Relaxed structures: R-3m MgAl2Se4(0001) on P4mm BaTiO3(100)

6 cells of MgAl2Se4(0001) on 5 of BaTiO3(100), with [1-210] along [010]; the film is strained by +2.6% and +0.3% in the plane and −0.5% along its normal. The learned potential PET-MAD placed the film on the substrate, for up to three pairs of terminations. DFT then relaxed up to 6 Å on each side of the interface, with the rest of the substrate held and the rest of the film rigid, and the same atoms of each slab alone.

The interface (24 Al, 25 Ba, 12 Mg, 75 O, 48 Se and 25 Ti atoms), relaxed in r2SCAN+rVV10:
209
Lattice="3.9762 0 0 0 20.1895 0 0 0 57.6" pbc="T T F"
O 0.096 1.929 7.008
O 2.035 3.887 7.03
O 0.096 5.967 7.008
O 2.035 7.925 7.03
O 0.096 10.005 7.008
O 2.035 11.963 7.03
O 0.096 14.043 7.008
O 2.035 16.001 7.03
O 0.096 18.081 7.008
O 2.035 20.039 7.03
Ti 1.912 2.096 7.14
Ti 1.912 6.134 7.14
Ti 1.912 10.172 7.14
Ti 1.912 14.21 7.14
Ti 1.912 18.248 7.14
Ba 3.957 0.009 8.941
Ba 3.957 4.047 8.941
Ba 3.957 8.085 8.941
Ba 3.957 12.122 8.941
Ba 3.957 16.16 8.941
O 2.011 1.966 9.02
O 2.011 6.004 9.02
O 2.011 10.042 9.02
O 2.011 14.08 9.02
O 2.011 18.118 9.02
O 0.048 1.962 11.008
Ti 1.919 2.101 11.025
O 2.007 3.935 11.01
O 0.048 6 11.008
Ti 1.919 6.139 11.025
O 2.007 7.973 11.01
O 0.048 10.038 11.008
Ti 1.919 10.177 11.025
O 2.007 12.011 11.01
O 0.048 14.076 11.008
Ti 1.919 14.215 11.025
O 2.007 16.049 11.01
O 0.048 18.114 11.008
Ti 1.919 18.253 11.025
O 2.007 20.087 11.01
Ba 0 0.013 12.993
O 1.988 1.974 12.993
Ba 0 4.051 12.993
O 1.988 6.012 12.993
Ba 0 8.088 12.993
O 1.988 10.05 12.993
Ba 0 12.126 12.993
O 1.988 14.088 12.993
Ba 0 16.164 12.993
O 1.988 18.126 12.993
O 0 1.974 14.982
Ti 1.988 2.087 14.982
O 1.988 3.953 14.982
O 0 6.012 14.982
Ti 1.988 6.125 14.982
O 1.988 7.991 14.982
O 0 10.05 14.982
Ti 1.988 10.163 14.982
O 1.988 12.029 14.982
O 0 14.088 14.982
Ti 1.988 14.201 14.982
O 1.988 16.067 14.982
O 0 18.126 14.982
Ti 1.988 18.239 14.982
O 1.988 20.105 14.982
Ba 0 0.013 16.97
O 1.988 1.974 16.97
Ba 0 4.051 16.97
O 1.988 6.012 16.97
Ba 0 8.088 16.97
O 1.988 10.05 16.97
Ba 0 12.126 16.97
O 1.988 14.088 16.97
Ba 0 16.164 16.97
O 1.988 18.126 16.97
O 0 1.974 18.958
Ti 1.988 2.087 18.958
O 1.988 3.953 18.958
O 0 6.012 18.958
Ti 1.988 6.125 18.958
O 1.988 7.991 18.958
O 0 10.05 18.958
Ti 1.988 10.163 18.958
O 1.988 12.029 18.958
O 0 14.088 18.958
Ti 1.988 14.201 18.958
O 1.988 16.067 18.958
O 0 18.126 18.958
Ti 1.988 18.239 18.958
O 1.988 20.105 18.958
Ba 3.974 0.01 20.92
O 1.989 1.978 20.927
Ba 3.974 4.049 20.923
O 1.99 6.011 20.93
Ba 3.973 8.085 20.922
O 1.99 10.05 20.926
Ba 3.974 12.125 20.923
O 1.99 14.09 20.932
Ba 3.974 16.16 20.923
O 1.99 18.122 20.925
O 0.007 10.064 22.949
O 1.989 20.123 22.946
O 0.005 1.994 22.951
Ti 1.977 2.074 22.979
O 1.99 3.977 22.966
O 0.008 6.021 22.962
Ti 1.973 6.104 22.984
O 1.99 8.009 22.96
Ti 1.972 10.146 22.977
O 1.99 12.053 22.963
O 0.006 14.1 22.963
Ti 1.976 14.184 22.986
O 1.99 16.086 22.967
O 0.006 18.129 22.952
Ti 1.974 18.217 22.977
Ba 3.97 0.012 24.804
Ba 3.97 4.053 24.845
Ba 3.968 8.088 24.826
Ba 3.969 12.13 24.832
Ba 3.97 16.166 24.845
O 1.991 1.967 24.867
O 1.994 6.011 24.878
O 1.991 10.045 24.861
O 1.993 14.09 24.88
O 1.991 18.131 24.866
Se 0.087 0.075 28.333
Se 2.073 3.46 28.279
Se 0.086 6.818 28.295
Se 2.077 10.177 28.283
Se 0.085 13.521 28.293
Se 2.074 16.877 28.273
Al 2.075 1.21 29.324
Al 0.085 4.569 29.33
Al 2.075 7.933 29.323
Al 0.087 11.269 29.341
Al 2.074 14.629 29.319
Al 0.085 17.987 29.321
Se 2.074 1.133 31.612
Se 0.086 4.492 31.614
Se 2.073 7.856 31.612
Se 0.087 11.221 31.625
Se 2.073 14.585 31.609
Se 0.086 17.949 31.608
Mg 0.086 0.023 33.035
Mg 2.074 3.388 33.035
Mg 0.086 6.753 33.035
Mg 2.074 10.117 33.035
Mg 0.086 13.482 33.035
Mg 2.074 16.847 33.035
Se 0.085 2.281 34.451
Se 2.073 5.646 34.451
Se 0.085 9.011 34.451
Se 2.073 12.376 34.451
Se 0.085 15.741 34.451
Se 2.073 19.106 34.451
Al 0.086 2.257 36.741
Al 2.074 5.622 36.741
Al 0.086 8.987 36.741
Al 2.074 12.352 36.741
Al 0.086 15.717 36.741
Al 2.074 19.082 36.741
Se 0.084 0.002 37.77
Se 2.072 3.367 37.77
Se 0.084 6.732 37.77
Se 2.072 10.097 37.77
Se 0.084 13.462 37.77
Se 2.072 16.827 37.77
Se 0.086 2.29 41.094
Se 2.074 5.655 41.094
Se 0.086 9.02 41.094
Se 2.074 12.385 41.094
Se 0.086 15.75 41.094
Se 2.074 19.115 41.094
Al 0.085 0.035 42.122
Al 2.073 3.4 42.122
Al 0.085 6.764 42.122
Al 2.073 10.129 42.122
Al 0.085 13.494 42.122
Al 2.073 16.859 42.122
Se 0.085 0.006 44.411
Se 2.073 3.371 44.411
Se 0.085 6.736 44.411
Se 2.073 10.101 44.411
Se 0.085 13.466 44.411
Se 2.073 16.831 44.411
Mg 0.086 2.266 45.828
Mg 2.074 5.631 45.828
Mg 0.086 8.996 45.828
Mg 2.074 12.361 45.828
Mg 0.086 15.726 45.828
Mg 2.074 19.09 45.828
Se 2.074 1.157 47.244
Se 0.086 4.522 47.244
Se 2.074 7.886 47.244
Se 0.086 11.251 47.244
Se 2.074 14.616 47.244
Se 0.086 17.981 47.244
Al 2.072 1.087 49.532
Al 0.084 4.452 49.532
Al 2.072 7.817 49.532
Al 0.084 11.181 49.532
Al 2.072 14.546 49.532
Al 0.084 17.911 49.532
Se 0.083 2.198 50.565
Se 2.071 5.563 50.565
Se 0.083 8.928 50.565
Se 2.071 12.292 50.565
Se 0.083 15.657 50.565
Se 2.071 19.022 50.565

The strained slab of R-3m MgAl2Se4(0001) alone (24 Al, 12 Mg and 48 Se atoms), relaxed in r2SCAN+rVV10:
84
Lattice="3.9762 0 0 0 20.1895 0 0 0 35.84" pbc="T T F"
Se 0.082 0.076 6.787
Se 2.07 3.441 6.787
Se 0.082 6.807 6.787
Se 2.07 10.172 6.787
Se 0.081 13.537 6.787
Se 2.07 16.901 6.788
Al 2.069 1.188 7.822
Al 0.081 4.552 7.822
Al 2.069 7.918 7.822
Al 0.081 11.283 7.822
Al 2.068 14.648 7.822
Al 0.081 18.012 7.822
Se 2.07 1.13 10.108
Se 0.082 4.495 10.108
Se 2.07 7.86 10.108
Se 0.082 11.225 10.108
Se 2.07 14.589 10.107
Se 0.082 17.955 10.108
Mg 0.081 0.025 11.523
Mg 2.069 3.39 11.523
Mg 0.081 6.755 11.523
Mg 2.069 10.12 11.523
Mg 0.081 13.485 11.523
Mg 2.069 16.85 11.523
Se 0.08 2.284 12.94
Se 2.068 5.649 12.94
Se 0.08 9.014 12.94
Se 2.068 12.378 12.94
Se 0.08 15.743 12.94
Se 2.068 19.108 12.94
Al 0.081 2.26 15.23
Al 2.069 5.625 15.23
Al 0.081 8.989 15.23
Al 2.069 12.354 15.23
Al 0.081 15.719 15.23
Al 2.069 19.084 15.23
Se 0.079 0.005 16.258
Se 2.067 3.37 16.258
Se 0.079 6.735 16.258
Se 2.067 10.1 16.258
Se 0.079 13.465 16.258
Se 2.067 16.829 16.258
Se 0.081 2.292 19.582
Se 2.069 5.657 19.582
Se 0.081 9.022 19.582
Se 2.069 12.387 19.582
Se 0.081 15.752 19.582
Se 2.069 19.117 19.582
Al 0.08 0.037 20.61
Al 2.068 3.402 20.61
Al 0.08 6.767 20.61
Al 2.068 10.132 20.61
Al 0.08 13.497 20.61
Al 2.068 16.862 20.61
Se 0.08 0.009 22.899
Se 2.068 3.374 22.899
Se 0.08 6.739 22.899
Se 2.068 10.104 22.899
Se 0.08 13.469 22.899
Se 2.068 16.834 22.899
Mg 0.081 2.268 24.316
Mg 2.069 5.633 24.316
Mg 0.081 8.998 24.316
Mg 2.069 12.363 24.316
Mg 0.081 15.728 24.316
Mg 2.069 19.093 24.316
Se 2.069 1.159 25.732
Se 0.081 4.524 25.732
Se 2.069 7.889 25.732
Se 0.081 11.254 25.732
Se 2.069 14.619 25.732
Se 0.081 17.984 25.732
Al 2.067 1.089 28.02
Al 0.079 4.454 28.02
Al 2.067 7.819 28.02
Al 0.079 11.184 28.02
Al 2.067 14.549 28.02
Al 0.079 17.914 28.02
Se 0.078 2.2 29.053
Se 2.066 5.565 29.053
Se 0.078 8.93 29.053
Se 2.066 12.295 29.053
Se 0.078 15.66 29.053
Se 2.066 19.025 29.053

The interface (24 Al, 25 Ba, 12 Mg, 75 O, 48 Se and 25 Ti atoms), relaxed in r2SCAN+rVV10:
209
Lattice="3.9762 0 0 0 20.1895 0 0 0 57.6" pbc="T T F"
O 1.981 1.968 7.244
O 1.981 6.006 7.244
O 1.981 10.044 7.244
O 1.981 14.082 7.244
O 1.981 18.119 7.244
Ba 0.01 0.02 7.289
Ba 0.01 4.058 7.289
Ba 0.01 8.096 7.289
Ba 0.01 12.134 7.289
Ba 0.01 16.172 7.289
Ti 2.004 2.074 9.137
O 1.986 3.969 9.147
Ti 2.004 6.112 9.137
O 1.986 8.007 9.147
Ti 2.004 10.15 9.137
O 1.986 12.045 9.147
Ti 2.004 14.188 9.137
O 1.986 16.083 9.147
Ti 2.004 18.226 9.137
O 1.986 20.12 9.147
O 3.968 1.98 9.155
O 3.968 6.018 9.155
O 3.968 10.056 9.155
O 3.968 14.093 9.155
O 3.968 18.131 9.155
Ba 0.004 0.014 11.195
O 1.986 1.972 11.184
Ba 0.004 4.052 11.195
O 1.986 6.01 11.184
Ba 0.004 8.089 11.195
O 1.986 10.048 11.184
Ba 0.004 12.127 11.195
O 1.986 14.086 11.184
Ba 0.004 16.165 11.195
O 1.986 18.124 11.184
O 0 1.974 13.155
Ti 1.988 2.087 13.155
O 1.988 3.953 13.155
O 0 6.012 13.155
Ti 1.988 6.125 13.155
O 1.988 7.991 13.155
O 0 10.05 13.155
Ti 1.988 10.163 13.155
O 1.988 12.029 13.155
O 0 14.088 13.155
Ti 1.988 14.201 13.155
O 1.988 16.067 13.155
O 0 18.126 13.155
Ti 1.988 18.239 13.155
O 1.988 20.105 13.155
Ba 0 0.013 15.143
O 1.988 1.974 15.143
Ba 0 4.051 15.143
O 1.988 6.012 15.143
Ba 0 8.088 15.143
O 1.988 10.05 15.143
Ba 0 12.126 15.143
O 1.988 14.088 15.143
Ba 0 16.164 15.143
O 1.988 18.126 15.143
O 0 1.974 17.131
Ti 1.988 2.087 17.131
O 1.988 3.953 17.131
O 0 6.012 17.131
Ti 1.988 6.125 17.131
O 1.988 7.991 17.131
O 0 10.05 17.131
Ti 1.988 10.163 17.131
O 1.988 12.029 17.131
O 0 14.088 17.131
Ti 1.988 14.201 17.131
O 1.988 16.067 17.131
O 0 18.126 17.131
Ti 1.988 18.239 17.131
O 1.988 20.105 17.131
Ba 0 0.013 19.119
O 1.988 1.974 19.119
Ba 0 4.051 19.119
O 1.988 6.012 19.119
Ba 0 8.088 19.119
O 1.988 10.05 19.119
Ba 0 12.126 19.119
O 1.988 14.088 19.119
Ba 0 16.164 19.119
O 1.988 18.126 19.119
O 0.048 1.961 21.11
Ti 1.928 2.096 21.089
O 2.002 3.931 21.098
O 0.03 6.009 21.09
Ti 1.916 6.148 21.085
O 1.98 7.986 21.097
O 3.939 10.047 21.106
Ti 2.042 10.174 21.095
O 1.973 12.014 21.103
O 3.937 14.078 21.101
Ti 2.057 14.207 21.084
O 1.993 16.051 21.104
O 0.045 18.126 21.103
Ti 1.931 18.258 21.087
O 2.011 20.096 21.105
O 2.027 1.978 23.117
Ba 3.949 4.047 23.142
O 1.991 6.005 23.065
O 1.992 10.036 23.109
O 1.962 14.057 23.087
O 2.003 18.13 23.094
Ba 0.021 0.025 23.192
Ba 3.947 8.086 23.175
Ba 3.975 12.1 23.184
Ba 0.019 16.159 23.159
Ti 1.871 6.117 24.947
Ti 1.926 2.139 25.002
O 0.041 5.966 24.999
Ti 1.91 10.157 25.006
Ti 2.056 14.21 24.951
O 1.943 16 25.02
Ti 2.089 18.251 24.964
O 0.114 1.956 25.122
O 2.019 3.937 25.066
O 2.008 7.907 25.082
O 0.09 9.996 25.107
O 2.001 11.952 25.093
O 3.888 14.056 25.077
O 3.919 18.068 25.097
O 2.021 20.044 25.077
Se 2.654 2.664 28.089
Se 0.76 6.086 28.106
Se 2.648 9.505 28.084
Se 0.71 12.867 28.112
Se 2.703 16.2 28.149
Se 0.695 19.522 28.119
Al 2.673 0.419 29.148
Al 0.697 3.808 29.102
Al 2.715 7.229 29.114
Al 0.678 10.621 29.124
Al 2.699 13.951 29.164
Al 0.71 17.29 29.17
Se 2.693 0.422 31.436
Se 0.689 3.784 31.396
Se 2.71 7.16 31.405
Se 0.692 10.514 31.413
Se 2.693 13.877 31.448
Se 0.706 17.244 31.455
Mg 2.691 2.681 32.843
Mg 0.703 6.046 32.843
Mg 2.691 9.411 32.843
Mg 0.703 12.776 32.843
Mg 2.691 16.141 32.843
Mg 0.703 19.506 32.843
Se 0.703 1.575 34.26
Se 2.691 4.94 34.26
Se 0.703 8.305 34.26
Se 2.691 11.67 34.26
Se 0.703 15.035 34.26
Se 2.691 18.4 34.26
Al 0.704 1.551 36.55
Al 2.692 4.916 36.55
Al 0.704 8.281 36.55
Al 2.692 11.646 36.55
Al 0.704 15.011 36.55
Al 2.692 18.376 36.55
Se 2.69 2.661 37.578
Se 0.702 6.026 37.578
Se 2.69 9.391 37.578
Se 0.702 12.756 37.578
Se 2.69 16.121 37.578
Se 0.702 19.486 37.578
Se 0.704 1.584 40.902
Se 2.692 4.949 40.902
Se 0.704 8.314 40.902
Se 2.692 11.679 40.902
Se 0.704 15.044 40.902
Se 2.692 18.409 40.902
Al 2.69 2.693 41.931
Al 0.702 6.058 41.931
Al 2.69 9.423 41.931
Al 0.702 12.788 41.931
Al 2.69 16.153 41.931
Al 0.702 19.518 41.931
Se 2.691 2.665 44.219
Se 0.703 6.03 44.219
Se 2.691 9.395 44.219
Se 0.703 12.76 44.219
Se 2.691 16.125 44.219
Se 0.703 19.49 44.219
Mg 0.703 1.56 45.636
Mg 2.691 4.925 45.636
Mg 0.703 8.29 45.636
Mg 2.691 11.655 45.636
Mg 0.703 15.019 45.636
Mg 2.691 18.384 45.636
Se 2.691 0.451 47.052
Se 0.703 3.815 47.052
Se 2.691 7.18 47.052
Se 0.703 10.545 47.052
Se 2.691 13.91 47.052
Se 0.703 17.275 47.052
Al 2.69 0.381 49.34
Al 0.702 3.745 49.34
Al 2.69 7.11 49.34
Al 0.702 10.475 49.34
Al 2.69 13.84 49.34
Al 0.702 17.205 49.34
Se 0.701 1.492 50.373
Se 2.689 4.856 50.373
Se 0.701 8.221 50.373
Se 2.689 11.586 50.373
Se 0.701 14.951 50.373
Se 2.689 18.316 50.373
